Relaxed structures from a DFT study of one Bi atom on free-standing monolayer 1H-MoS2 with Nb in place of one Mo

They can include metastable forms and reference structures, such as a clean host or a free molecule. Learned potentials proposed many of the starting structures, and made any amorphous part.

A slab (BiMo26NbS54), relaxed in r2SCAN+rVV10:
82
Lattice="14.2758 8.2421 0 -14.2758 8.2421 0 0 0 17" pbc="T T F"
S 12.177 7.031 5.665
S 0.018 2.335 5.88
S -12.246 7.092 5.88
S 9.334 7.3 6.112
S 11.05 10.076 6.14
S -3.287 12.676 6.112
S -0.025 12.775 6.14
S 3.22 1.86 6.167
S 7.86 4.538 6.216
S 4.74 4.602 6.246
S -1.64 4.666 6.241
S 1.613 4.701 6.223
S -9.399 7.29 6.222
S -7.921 10.047 6.246
S 3.221 12.732 6.24
S -4.775 4.579 6.269
S -6.321 7.294 6.285
S -3.189 7.333 6.286
S 6.282 7.324 6.259
S -0.017 7.35 6.278
S 3.156 7.364 6.285
S -4.793 10.021 6.259
S -1.609 10.043 6.253
S 1.577 10.06 6.269
S 4.756 10.057 6.285
S 7.893 10.07 6.252
S 6.358 12.796 6.277
Bi 14.166 8.18 6.605
Mo 11.009 8.132 7.552
Mo -1.73 13.711 7.552
Mo -1.616 2.767 7.694
Mo 1.629 2.809 7.682
Mo 9.486 5.477 7.702
Mo -11.029 8.249 7.682
Mo 1.589 13.702 7.693
Mo 4.758 2.747 7.773
Mo -6.345 5.47 7.845
Mo -3.196 5.502 7.833
Mo -0.016 5.509 7.81
Mo 3.169 5.529 7.822
Mo 6.323 5.49 7.804
Mo -7.903 8.222 7.821
Mo -4.766 8.229 7.849
Mo -1.603 8.245 7.839
Mo 4.743 8.243 7.848
Mo 7.895 8.22 7.786
Mo 1.564 8.255 7.845
Mo -6.361 10.974 7.804
Mo -3.21 10.97 7.786
Mo -0.034 11.007 7.776
Mo 3.167 10.966 7.832
Mo 6.338 10.974 7.838
Mo 9.514 10.953 7.776
Mo 4.763 13.717 7.809
S 11.154 9.903 9.214
S -0.122 12.952 9.214
S 3.14 1.813 9.257
S -0.005 1.93 9.332
S -1.606 4.532 9.334
S 1.584 4.561 9.333
S 7.945 4.587 9.328
S -9.534 7.334 9.332
S 9.583 7.292 9.253
S 3.121 12.828 9.333
S -3.17 12.896 9.253
S 1.669 15.516 9.332
S -4.753 4.516 9.378
S 4.751 4.563 9.358
S -6.348 7.305 9.405
S -3.178 7.32 9.406
S -0.02 7.319 9.394
S 3.152 7.335 9.405
S 6.349 7.306 9.379
Nb 13.605 7.854 9.364
S 7.95 10.043 9.361
S -7.949 10.075 9.358
S -4.774 10.088 9.379
S -1.604 10.107 9.361
S 1.534 10.111 9.378
S 4.75 10.073 9.405
S 6.327 12.808 9.393
S 12.837 7.412 11.335
